Relaxed structures from a DFT study of the reaction O-H* + Zr(NEtMe)4 → O-Zr(NEtMe)3* + HNEtMe (first ligand exchange) on hydroxylated monoclinic ZrO2(-111), with 4.5 bridging OH per nm²

They can include metastable forms and reference structures, such as a clean host or a free molecule. Learned potentials proposed many of the starting structures, and made any amorphous part.

A slab (C12H44N4O78Zr37), relaxed in r2SCAN+rVV10 with the first 45 atoms held:
175
Lattice="11.9703 0 0 -4.9808 11.1149 0 0 0 30" pbc="T T F"
H 0.136 2.003 6.001
H 6.455 5.707 6.001
H 0.808 9.414 6
H 7.439 2.711 6.131
H 1.79 6.416 6.131
H -3.862 10.115 6.135
O -0.314 2.757 6.399
O 6.005 6.461 6.4
O 0.357 10.167 6.4
O 7.946 3.331 6.665
O 2.297 7.037 6.664
O -3.355 10.739 6.665
O 10.665 0.424 7.316
O 5.014 4.129 7.315
O -0.636 7.834 7.316
O 4.149 0.677 7.63
O 8.146 0.699 7.563
Zr 9.684 2.355 7.648
O -1.501 4.382 7.631
O 2.496 4.404 7.561
Zr 4.033 6.059 7.648
O -3.155 8.109 7.562
O 4.819 8.087 7.63
Zr -1.617 9.764 7.648
Zr 3.741 2.632 8.046
Zr -1.91 6.337 8.046
Zr 4.411 10.042 8.046
Zr 6.226 0.108 8.101
Zr 0.575 3.813 8.1
Zr 6.894 7.518 8.101
O 1.751 2.014 8.175
O 8.07 5.719 8.178
O 2.42 9.424 8.178
Zr 0.501 0.4 8.405
Zr 6.821 4.106 8.405
Zr 1.17 7.811 8.405
O 5.89 2.14 8.743
O 0.24 5.845 8.743
O 6.559 9.55 8.743
O -0.659 2.231 9.026
O 5.661 5.936 9.027
O 0.01 9.641 9.027
O 8.57 3.07 9.241
O 2.919 6.775 9.241
O -2.731 10.48 9.241
O 3.786 2.992 9.989
O -1.847 6.722 10
O 4.467 10.418 9.98
O 6.672 0.197 10.308
O 1.033 3.894 10.34
O 7.362 7.599 10.316
O 0.251 0.311 10.545
O 6.564 4.021 10.543
O 0.91 7.727 10.548
Zr 5.558 2.03 10.838
Zr 6.237 9.433 10.839
Zr -0.113 5.757 10.897
O -1.402 4.17 11.03
O 4.919 7.881 11.023
O 4.243 0.461 11.064
Zr -0.279 2.333 11.163
Zr 6.044 6.045 11.156
Zr 2.97 7.263 11.245
Zr 0.396 9.748 11.175
Zr 8.621 3.554 11.253
Zr -2.679 10.943 11.281
O 9.736 1.734 11.385
O 4.08 5.43 11.391
O -1.554 9.14 11.435
Zr 8.428 0.169 11.564
Zr 2.771 3.865 11.587
Zr -2.837 7.55 11.609
O 1.781 1.834 11.919
O 8.117 5.583 11.882
O 2.457 9.293 11.853
O 7.293 1.992 12.1
O 1.657 5.711 12.121
O -4.004 9.386 12.111
O 4.548 2.908 12.426
O 5.237 10.362 12.414
O -1.093 6.61 12.512
O -0.249 2.765 13.196
O 6.088 6.475 13.163
O 0.442 10.195 13.214
O 8.971 3.628 13.378
O 3.327 7.378 13.378
O -2.365 11 13.524
O 8.094 0.046 13.66
O 2.403 3.749 13.678
O -3.139 7.479 13.73
Zr 1.488 1.759 14.043
Zr 7.823 5.464 13.998
Zr 2.195 9.181 13.998
Zr 7.785 2.076 14.315
O 6.593 3.876 14.298
Zr 2.092 5.793 14.291
O 0.909 7.587 14.279
Zr -3.606 9.421 14.332
Zr 4.595 3.275 14.355
Zr 5.231 10.659 14.364
O 0.282 0.134 14.533
Zr -1.081 7.009 14.592
O 6.367 8.845 14.591
O 4.17 5.208 14.733
O 5.851 1.5 14.848
O 9.828 1.515 14.783
Zr -1.368 3.541 14.776
O 0.164 5.198 14.837
Zr 4.953 7.251 14.751
Zr -0.585 11.031 14.838
O 3.324 1.77 15.038
O -2.354 5.426 15.048
O 3.955 9.203 15.147
O -1.536 9.09 15.175
O 6.73 6.338 15.717
O 1.146 9.955 15.705
O 0.378 2.631 15.767
O 8.656 3.119 16.034
O 3.112 6.845 16.003
H 7.31 7.022 16.087
H 0.861 3.336 16.212
H 8.198 3.868 16.431
H 2.724 7.625 16.414
O -3.662 8.835 16.395
H 1.638 10.391 16.404
H 1.696 0.219 16.711
H 0.909 6.309 16.784
H 0.777 8.08 16.798
H 7.438 8.867 16.8
H 2.493 1.716 17.134
N 3.784 0.019 17.19
H -1.126 4.948 17.194
N -1.026 7.053 17.18
H 8.463 5.802 17.274
C 0.436 7.16 17.278
C 2.456 0.651 17.367
H 6.799 0.697 17.382
H 4.742 1.882 17.358
Zr -1.895 9.016 17.726
C -1.421 5.798 17.833
C 4.698 0.936 17.92
H 6.104 7.991 17.911
H 7.179 10.376 17.933
C 6.116 0.465 18.205
C 9.077 5.696 18.167
H 0.795 7.152 18.306
H 5.029 9.34 18.325
H 2.097 0.555 18.402
H 1.159 10.515 18.446
H 8.864 4.724 18.616
C 5.913 8.782 18.646
H -0.839 5.665 18.755
C 7.116 9.725 18.81
H 4.228 1.194 18.875
H 8.774 6.469 18.875
H 6.509 1.007 19.067
N -3.57 9.079 19.052
N -0.749 9.008 19.515
H 5.664 8.277 19.579
H 1.981 8.407 19.625
H 6.891 10.407 19.648
H -0.129 7.038 19.877
H -1.745 10.834 19.901
C -0.043 8.027 20.325
C -0.992 10.181 20.344
C -3.591 8.5 20.384
H 7.604 7.726 20.487
H -0.087 10.781 20.51
H -2.639 8.031 20.62
C 1.432 8.349 20.567
H 1.551 9.303 21.083
H 1.897 7.576 21.185
H -3.803 9.259 21.155
H -0.538 7.945 21.308
H -1.374 9.893 21.334

A slab (C12H44N4O78Zr37), relaxed in r2SCAN+rVV10 with the first 45 atoms held:
175
Lattice="11.9703 0 0 -4.9808 11.1149 0 0 0 30" pbc="T T F"
H 0.136 2.003 6.001
H 6.455 5.707 6.001
H 0.808 9.414 6
H 7.439 2.711 6.131
H 1.79 6.416 6.131
H -3.862 10.115 6.135
O -0.314 2.757 6.399
O 6.005 6.461 6.4
O 0.357 10.167 6.4
O 7.946 3.331 6.665
O 2.297 7.037 6.664
O -3.355 10.739 6.665
O 10.665 0.424 7.316
O 5.014 4.129 7.315
O -0.636 7.834 7.316
O 4.149 0.677 7.63
O 8.146 0.699 7.563
Zr 9.684 2.355 7.648
O -1.501 4.382 7.631
O 2.496 4.404 7.561
Zr 4.033 6.059 7.648
O -3.155 8.109 7.562
O 4.819 8.087 7.63
Zr -1.617 9.764 7.648
Zr 3.741 2.632 8.046
Zr -1.91 6.337 8.046
Zr 4.411 10.042 8.046
Zr 6.226 0.108 8.101
Zr 0.575 3.813 8.1
Zr 6.894 7.518 8.101
O 1.751 2.014 8.175
O 8.07 5.719 8.178
O 2.42 9.424 8.178
Zr 0.501 0.4 8.405
Zr 6.821 4.106 8.405
Zr 1.17 7.811 8.405
O 5.89 2.14 8.743
O 0.24 5.845 8.743
O 6.559 9.55 8.743
O -0.659 2.231 9.026
O 5.661 5.936 9.027
O 0.01 9.641 9.027
O 8.57 3.07 9.241
O 2.919 6.775 9.241
O -2.731 10.48 9.241
O 3.785 2.99 9.988
O -1.853 6.723 10.002
O 4.469 10.416 9.98
O 6.67 0.193 10.308
O 1.033 3.894 10.34
O 7.365 7.597 10.318
O 0.251 0.308 10.545
O 6.567 4.026 10.543
O 0.91 7.728 10.546
Zr 5.555 2.029 10.837
Zr 6.245 9.429 10.84
Zr -0.116 5.759 10.898
O -1.403 4.169 11.026
O 4.921 7.88 11.021
O 4.246 0.46 11.085
Zr -0.278 2.331 11.159
Zr 8.622 3.555 11.249
Zr 6.045 6.049 11.156
Zr 2.97 7.266 11.243
Zr 0.399 9.746 11.179
Zr -2.681 10.933 11.284
O 9.738 1.731 11.387
O 4.08 5.435 11.39
O -1.555 9.137 11.427
Zr 8.429 0.162 11.56
Zr 2.77 3.871 11.583
Zr -2.834 7.554 11.625
O 1.785 1.827 11.921
O 8.116 5.587 11.893
O 2.459 9.292 11.856
O 7.295 1.989 12.087
O 1.656 5.72 12.121
O -4.003 9.383 12.118
O 4.553 2.928 12.417
O 5.234 10.344 12.415
O -1.093 6.612 12.512
O -0.246 2.775 13.186
O 6.089 6.486 13.166
O 0.438 10.148 13.221
O 8.96 3.621 13.37
O 3.316 7.383 13.382
O -2.357 10.979 13.544
O 8.09 0.037 13.658
O 2.4 3.758 13.667
O -3.129 7.493 13.766
Zr 1.483 1.761 14.038
Zr 7.812 5.462 14.001
Zr 2.184 9.178 14.006
Zr 7.791 2.07 14.289
Zr 4.586 3.285 14.348
O 6.591 3.875 14.322
Zr 2.096 5.794 14.292
O 0.916 7.582 14.339
Zr -3.598 9.427 14.388
Zr 5.237 10.655 14.359
O 0.278 0.141 14.503
Zr -1.073 6.98 14.612
O 6.387 8.85 14.646
O 5.844 1.472 14.747
O 4.166 5.218 14.715
O 9.838 1.509 14.751
Zr -1.367 3.531 14.763
O 0.161 5.177 14.81
Zr 4.951 7.26 14.755
Zr -0.587 11.065 14.83
O 3.308 1.795 15.014
O -2.361 5.398 15.032
O 3.957 9.203 15.147
O -1.492 9.075 15.24
O 6.703 6.337 15.724
O 0.367 2.62 15.765
O 1.152 9.974 15.763
O 8.639 3.063 16.032
O 3.139 6.842 16.018
H 0.855 3.317 16.217
H 7.251 6.995 16.172
H 1.711 10.505 16.338
H 2.772 7.631 16.43
H 8.156 3.783 16.451
O -3.594 9.109 16.495
H 5.54 2.56 16.739
H 1.701 0.314 16.836
H 0.928 7.714 16.802
H 0.862 5.953 16.94
H 7.532 9.147 16.95
H 8.454 5.553 17
N 3.816 0.137 17.091
N -1.004 6.951 17.076
H 2.494 1.809 17.252
C 0.438 6.891 17.318
C 2.513 0.734 17.43
H -1.182 4.882 17.409
Zr -1.626 9.042 17.625
C 5.011 2.36 17.673
H 4.078 2.923 17.7
H 5.789 0.369 17.781
C -1.559 5.825 17.849
C 4.822 0.855 17.905
C 8.906 5.752 17.963
H 6.371 8.057 18.14
H 1.605 8.981 18.126
H 8.491 6.688 18.337
H 0.666 6.944 18.385
H 2.277 0.574 18.494
H 5.642 2.754 18.474
H -4.458 10.319 18.527
H 8.627 4.952 18.652
H -1.124 5.857 18.86
H 4.561 0.729 18.961
C 6.379 8.579 19.104
N -3.076 8.87 19.143
C 1.282 9.283 19.122
H 5.453 9.154 19.18
N -0.176 9.315 19.188
C 7.591 9.506 19.256
H 1.68 10.303 19.269
H 6.357 7.81 19.877
H 3.03 8.32 19.965
H 1.546 7.378 20.156
C 1.959 8.389 20.166
H -4.455 9.997 20.241
H -1.822 7.612 20.27
C -2.828 8.032 20.307
H 8.441 7.19 20.374
C -0.537 9.917 20.47
H -1.565 10.275 20.463
H 0.116 10.774 20.698
H -2.92 8.603 21.243
H 1.836 8.788 21.173
H -0.435 9.219 21.311

A slab (C12H44N4O78Zr37), relaxed in r2SCAN+rVV10 with the first 45 atoms held:
175
Lattice="11.9703 0 0 -4.9808 11.1149 0 0 0 30" pbc="T T F"
H 0.136 2.003 6.001
H 6.455 5.707 6.001
H 0.808 9.414 6
H 7.439 2.711 6.131
H 1.79 6.416 6.131
H -3.862 10.115 6.135
O -0.314 2.757 6.399
O 6.005 6.461 6.4
O 0.357 10.167 6.4
O 7.946 3.331 6.665
O 2.297 7.037 6.664
O -3.355 10.739 6.665
O 10.665 0.424 7.316
O 5.014 4.129 7.315
O -0.636 7.834 7.316
O 4.149 0.677 7.63
O 8.146 0.699 7.563
Zr 9.684 2.355 7.648
O -1.501 4.382 7.631
O 2.496 4.404 7.561
Zr 4.033 6.059 7.648
O -3.155 8.109 7.562
O 4.819 8.087 7.63
Zr -1.617 9.764 7.648
Zr 3.741 2.632 8.046
Zr -1.91 6.337 8.046
Zr 4.411 10.042 8.046
Zr 6.226 0.108 8.101
Zr 0.575 3.813 8.1
Zr 6.894 7.518 8.101
O 1.751 2.014 8.175
O 8.07 5.719 8.178
O 2.42 9.424 8.178
Zr 0.501 0.4 8.405
Zr 6.821 4.106 8.405
Zr 1.17 7.811 8.405
O 5.89 2.14 8.743
O 0.24 5.845 8.743
O 6.559 9.55 8.743
O -0.659 2.231 9.026
O 5.661 5.936 9.027
O 0.01 9.641 9.027
O 8.57 3.07 9.241
O 2.919 6.775 9.241
O -2.731 10.48 9.241
O 3.786 2.992 9.987
O -1.852 6.725 10.002
O 4.468 10.417 9.98
O 6.672 0.193 10.307
O 1.033 3.894 10.34
O 7.364 7.598 10.317
O 0.25 0.309 10.545
O 6.566 4.025 10.543
O 0.91 7.729 10.546
Zr 5.557 2.028 10.835
Zr 6.244 9.43 10.84
Zr -0.118 5.76 10.9
O -1.403 4.17 11.026
O 4.919 7.88 11.02
O 4.245 0.46 11.077
Zr -0.278 2.331 11.159
Zr 6.045 6.049 11.156
Zr 2.97 7.265 11.244
Zr 0.398 9.747 11.176
Zr 8.622 3.555 11.25
Zr -2.682 10.935 11.283
O 9.738 1.731 11.388
O 4.08 5.434 11.392
O -1.553 9.139 11.43
Zr 8.429 0.163 11.562
Zr 2.77 3.87 11.582
Zr -2.834 7.555 11.624
O 1.786 1.828 11.919
O 8.117 5.588 11.891
O 2.457 9.292 11.858
O 7.294 1.988 12.089
O 1.655 5.717 12.122
O -4.002 9.384 12.117
O 4.551 2.919 12.416
O 5.232 10.342 12.416
O -1.094 6.614 12.512
O -0.241 2.778 13.185
O 6.09 6.491 13.165
O 0.44 10.169 13.218
O 8.964 3.622 13.37
O 3.319 7.381 13.381
O -2.357 10.985 13.538
O 8.089 0.041 13.661
O 2.405 3.755 13.669
O -3.134 7.493 13.764
Zr 1.489 1.763 14.038
Zr 7.818 5.466 13.997
Zr 2.188 9.179 14.004
Zr 7.788 2.073 14.298
Zr 4.595 3.281 14.342
O 6.594 3.88 14.307
Zr 2.097 5.793 14.294
O 0.916 7.588 14.333
Zr -3.595 9.429 14.387
Zr 5.239 10.657 14.359
O 0.28 0.144 14.493
Zr -1.074 6.992 14.615
O 4.169 5.213 14.722
O 6.39 8.852 14.655
O 5.849 1.489 14.794
O 9.839 1.51 14.754
Zr -1.363 3.534 14.759
O 0.166 5.182 14.817
Zr 4.952 7.259 14.755
Zr -0.595 11.043 14.829
O 3.323 1.784 15.021
O -2.355 5.402 15.028
O 3.958 9.202 15.143
O -1.499 9.077 15.214
O 6.702 6.333 15.723
O 0.371 2.623 15.761
O 1.158 9.983 15.759
O 8.649 3.073 16.029
O 3.132 6.842 16.015
H 0.859 3.318 16.217
H 7.248 6.989 16.176
H 1.715 10.569 16.28
H 2.758 7.627 16.428
H 8.166 3.79 16.454
O -3.597 9.138 16.501
H 1.671 0.402 16.769
H 0.911 7.772 16.815
H 0.861 6.007 16.928
H 7.515 9.169 16.932
H 8.481 5.527 16.971
N 3.753 0.084 17.13
H 5.017 1.773 17.119
N -1.016 6.983 17.077
H 2.563 1.843 17.227
C 0.429 6.936 17.317
C 2.476 0.768 17.405
H -1.162 4.912 17.424
Zr -1.684 9.044 17.71
H 5.737 0.311 17.77
C 4.82 0.897 17.758
C 8.905 5.761 17.937
C -1.559 5.852 17.851
H 6.299 8.151 18.111
H 1.46 9.168 18.123
H 8.466 6.702 18.267
H 2.163 0.637 18.449
H 0.65 6.978 18.385
H -4.459 10.391 18.525
H 8.618 4.982 18.647
H -1.138 5.898 18.869
C 6.265 8.718 19.049
H 5.376 9.353 19.025
C 4.557 1.42 19.166
H 3.83 2.232 19.172
N -3.181 8.871 19.179
C 1.182 9.333 19.165
N -0.27 9.23 19.313
C 7.519 9.577 19.254
H 1.495 10.365 19.404
H 5.49 1.816 19.576
H 4.201 0.636 19.828
H 6.131 7.99 19.849
H 3.063 8.465 19.786
H 1.694 7.367 19.983
C 2.009 8.409 20.065
H 7.434 10.068 20.238
H 8.147 7.162 20.274
H -2.087 7.448 20.279
C -3.057 7.946 20.295
C -0.587 9.539 20.705
H -1.612 9.89 20.804
H 1.929 8.697 21.113
H 0.074 10.327 21.09
H -3.151 8.46 21.263
H -0.461 8.676 21.371

A slab (C12H44N4O78Zr37), relaxed in r2SCAN+rVV10 with the first 45 atoms held:
175
Lattice="11.9703 0 0 -4.9808 11.1149 0 0 0 30" pbc="T T F"
H 0.136 2.003 6.001
H 6.455 5.707 6.001
H 0.808 9.414 6
H 7.439 2.71 6.131
H 1.79 6.416 6.131
H -3.862 10.115 6.135
O -0.314 2.757 6.399
O 6.005 6.461 6.4
O 0.357 10.167 6.4
O 7.946 3.331 6.665
O 2.297 7.037 6.664
O -3.355 10.739 6.665
O 10.665 0.424 7.316
O 5.014 4.129 7.315
O -0.636 7.834 7.316
O 4.15 0.677 7.63
O 8.146 0.699 7.563
Zr 9.684 2.355 7.648
O -1.501 4.382 7.631
O 2.496 4.404 7.561
Zr 4.033 6.059 7.648
O -3.154 8.109 7.562
O 4.819 8.087 7.63
Zr -1.617 9.764 7.648
Zr 3.741 2.632 8.046
Zr -1.91 6.337 8.046
Zr 4.411 10.042 8.046
Zr 6.226 0.108 8.101
Zr 0.575 3.813 8.1
Zr 6.894 7.518 8.101
O 1.75 2.014 8.175
O 8.07 5.719 8.178
O 2.42 9.424 8.178
Zr 0.501 0.4 8.405
Zr 6.821 4.106 8.405
Zr 1.17 7.811 8.405
O 5.89 2.14 8.743
O 0.24 5.845 8.743
O 6.559 9.55 8.743
O -0.659 2.231 9.026
O 5.661 5.936 9.027
O 0.01 9.641 9.027
O 8.57 3.07 9.241
O 2.919 6.775 9.241
O -2.731 10.48 9.24
O 3.805 3.017 9.989
O -1.843 6.745 9.968
O 4.465 10.421 9.992
O 6.688 0.194 10.324
O 1.035 3.895 10.307
O 7.344 7.614 10.313
O 0.245 0.324 10.543
O 6.555 4.013 10.548
O 0.916 7.728 10.547
Zr -0.091 5.734 10.829
Zr 6.23 9.45 10.843
Zr 5.564 2.03 10.855
O 4.246 0.468 11.001
O -1.408 4.16 10.98
O 4.917 7.877 11.032
Zr -0.288 2.342 11.165
Zr 6.036 6.046 11.179
Zr 0.397 9.746 11.19
Zr 8.62 3.548 11.251
Zr 2.972 7.277 11.278
Zr -2.674 10.979 11.258
O 9.742 1.721 11.424
O 4.094 5.44 11.445
O -1.548 9.141 11.446
Zr 8.417 0.149 11.6
Zr 2.78 3.862 11.566
Zr -2.882 7.578 11.553
O 8.105 5.58 11.838
O 1.777 1.889 11.888
O 2.46 9.286 11.901
O 7.299 1.987 12.125
O 1.66 5.69 12.075
O -3.992 9.426 12.098
O -1.181 6.519 12.391
O 5.219 10.303 12.443
O 4.543 2.898 12.46
O -0.216 2.873 13.194
O 6.111 6.503 13.213
O 0.464 10.329 13.192
O 8.987 3.648 13.383
O -2.293 11.103 13.397
O 3.374 7.371 13.474
O 8.108 0.04 13.711
O 2.467 3.797 13.68
O -3.194 7.474 13.653
O 0.863 7.609 13.886
Zr 1.531 1.804 14.026
Zr 7.886 5.477 13.974
Zr 2.189 9.169 14.078
Zr 2.079 5.817 14.241
O 0.276 0.211 14.266
Zr 7.749 2.086 14.334
O 6.572 3.909 14.269
Zr -1.065 6.997 14.303
Zr -3.5 9.522 14.299
Zr 4.583 3.332 14.399
Zr 5.272 10.685 14.376
O 9.841 1.532 14.804
Zr -1.355 3.552 14.78
O -1.469 8.939 14.783
O 6.544 8.927 14.817
Zr -0.644 10.996 14.781
O 5.817 1.55 14.869
O 0.197 5.276 14.865
Zr 5.07 7.282 14.861
O 4.079 5.323 14.995
O 3.322 1.818 15.121
O -2.301 5.466 15.081
O 4.028 9.165 15.164
O 6.908 6.279 15.696
O 1.025 9.94 15.679
O 0.396 2.616 15.763
O 8.639 3.166 16.026
O -2.639 10.57 16.031
O 2.23 7.125 16.061
H 0.903 3.261 16.269
H 7.433 6.842 16.271
H 1.29 7.166 16.29
H 1.887 0.211 16.421
H 8.184 3.937 16.384
H 1.418 9.91 16.599
H 6.316 8.685 17.044
H 7.691 0.66 17.056
H 4.025 10.606 17.1
H 1.784 5.031 17.326
N 4.792 7.231 17.251
H 5.682 5.288 17.365
H 3.94 5.338 17.525
H 5.57 0.995 17.75
H 0.072 5.066 17.747
C 3.198 11.014 17.682
C 4.859 5.865 17.799
C 5.755 8.2 17.85
H -0.498 10.702 17.769
C 1.084 5.272 18.13
Zr 2.861 7.906 18.079
N 2.287 9.948 18.082
H 5.197 9.03 18.325
C 5.157 0.199 18.375
H -1.502 6.56 18.526
H 7.339 6.847 18.491
H -1.003 8.254 18.501
H 8.594 0.424 18.554
N 1.253 6.646 18.558
H 4.954 5.852 18.886
C 6.736 7.669 18.885
H 1.267 4.568 18.959
C 1.274 10.459 19.012
C -1.061 7.36 19.128
H 4.55 0.668 19.153
H 7.416 8.473 19.173
H 0.802 9.614 19.52
C 0.326 6.965 19.634
H 6.231 7.315 19.783
H 1.779 11.047 19.793
H -1.743 7.564 19.958
N 3.47 7.842 20.087
H 4.09 9.828 20.099
H 0.746 7.778 20.236
H 3.091 5.797 20.348
H 0.235 6.105 20.316
C 4.025 8.984 20.794
C 3.418 6.663 20.926
H 5.06 8.773 21.12
H 4.405 6.424 21.358
H 2.721 6.767 21.769
H 2.175 9.591 21.752
C 3.222 9.43 22.017
H 3.625 10.365 22.412
H 3.26 8.692 22.818

A slab (C9H35N3O78Zr37), relaxed in r2SCAN+rVV10 with the first 45 atoms held:
162
Lattice="11.9703 0 0 -4.9808 11.1149 0 0 0 30" pbc="T T F"
H 0.136 2.003 6.001
H 6.455 5.707 6.001
H 0.808 9.414 6
H 7.439 2.711 6.131
H 1.79 6.416 6.131
H -3.862 10.115 6.135
O -0.314 2.757 6.399
O 6.005 6.461 6.4
O 0.357 10.167 6.4
O 7.946 3.331 6.665
O 2.297 7.037 6.664
O -3.355 10.739 6.665
O 10.665 0.424 7.316
O 5.014 4.129 7.315
O -0.636 7.834 7.316
O 4.149 0.677 7.63
O 8.146 0.699 7.563
Zr 9.684 2.355 7.648
O -1.501 4.382 7.631
O 2.496 4.404 7.561
Zr 4.033 6.059 7.648
O -3.155 8.109 7.562
O 4.819 8.087 7.63
Zr -1.617 9.764 7.648
Zr 3.741 2.632 8.046
Zr -1.91 6.337 8.046
Zr 4.411 10.042 8.046
Zr 6.226 0.108 8.101
Zr 0.575 3.813 8.1
Zr 6.894 7.518 8.101
O 1.751 2.014 8.175
O 8.07 5.719 8.178
O 2.42 9.424 8.178
Zr 0.501 0.4 8.405
Zr 6.821 4.106 8.405
Zr 1.17 7.811 8.405
O 5.89 2.14 8.743
O 0.24 5.845 8.743
O 6.559 9.55 8.743
O -0.659 2.231 9.026
O 5.661 5.936 9.027
O 0.01 9.641 9.027
O 8.57 3.07 9.241
O 2.919 6.775 9.241
O -2.731 10.48 9.241
O 3.784 2.986 9.993
O -1.849 6.718 9.998
O 4.462 10.417 9.977
O 6.669 0.196 10.307
O 1.036 3.889 10.34
O 7.359 7.593 10.316
O 0.25 0.315 10.541
O 6.564 4.022 10.542
O 0.913 7.725 10.547
Zr 5.555 2.028 10.838
Zr 6.236 9.434 10.84
Zr -0.105 5.751 10.885
O -1.399 4.17 11.031
O 4.921 7.878 11.038
O 4.246 0.46 11.082
Zr -0.279 2.331 11.165
Zr 6.044 6.042 11.159
Zr 2.971 7.256 11.247
Zr 0.397 9.746 11.175
Zr 8.621 3.561 11.251
Zr -2.682 10.938 11.287
O 9.733 1.741 11.383
O 4.076 5.425 11.385
O -1.55 9.138 11.434
Zr 8.427 0.173 11.558
Zr 2.771 3.86 11.593
Zr -2.843 7.556 11.61
O 1.783 1.829 11.928
O 8.115 5.586 11.89
O 2.46 9.289 11.858
O 7.291 1.994 12.097
O 1.656 5.706 12.128
O -4.001 9.39 12.087
O 4.556 2.915 12.432
O 5.227 10.387 12.394
O -1.078 6.609 12.493
O -0.244 2.768 13.2
O 6.065 6.424 13.175
O 0.447 10.18 13.217
O 8.961 3.623 13.376
O 3.328 7.369 13.385
O -2.374 10.993 13.552
O 8.092 0.044 13.661
O 2.417 3.738 13.687
O -3.147 7.477 13.724
Zr 7.813 5.476 14.011
Zr 2.203 9.177 13.997
Zr 1.493 1.746 14.054
Zr 7.795 2.088 14.301
Zr 2.107 5.784 14.312
O 0.932 7.59 14.342
Zr 5.219 10.654 14.349
Zr 4.59 3.272 14.364
O 6.592 3.88 14.355
O 6.326 8.825 14.435
Zr -3.667 9.409 14.366
O 0.256 0.138 14.512
Zr -1.044 6.964 14.547
O 5.845 1.491 14.801
O 9.822 1.519 14.776
Zr -1.362 3.525 14.779
O 4.167 5.202 14.768
Zr 4.952 7.247 14.761
Zr -0.567 11.048 14.827
O 0.192 5.185 14.855
O -2.337 5.409 15.012
O 3.32 1.765 15.082
O -1.479 9.051 15.109
O 3.957 9.199 15.157
O 6.751 6.406 15.735
O 1.2 10.013 15.731
O 0.381 2.608 15.776
O 8.658 3.115 16.042
O 3.077 6.841 16.021
H 7.25 7.15 16.121
H 0.878 3.294 16.235
H 1.759 10.59 16.26
H 8.179 3.863 16.419
H 2.674 7.632 16.394
O -3.784 8.947 16.388
H 1.801 0.498 16.978
N -1.053 7.008 17.041
H 0.683 8.202 16.979
H 6.105 1.512 17.203
H -0.99 4.919 17.237
Zr -2.076 8.93 17.241
N -1.155 10.96 17.183
H 0.993 6.502 17.337
H 9.383 5.642 17.358
H 2.905 1.763 17.464
C 0.296 7.33 17.52
C 2.688 0.699 17.587
C -1.549 5.773 17.664
H 0.635 10.296 18.061
C 5.629 1.33 18.168
C -0.087 11.107 18.192
H 4.948 2.16 18.364
H 2.421 0.51 18.635
H 0.332 7.544 18.598
H 7.433 9.567 18.753
H 6.399 1.348 18.942
C -1.461 5.676 19.181
H 7.264 7.155 19.236
H -0.528 10.975 19.189
N -2.595 8.975 19.266
H -1.9 4.727 19.496
H -0.432 5.696 19.546
C -4.004 9.163 19.619
H -2.017 6.484 19.654
C 7.27 7.876 20.056
H -0.711 8.763 20.18
H 6.234 8.073 20.343
C -1.759 8.926 20.446
H -4.084 9.917 20.417
H 7.769 7.415 20.911
H -1.814 9.865 21.019
H -2.039 8.117 21.137
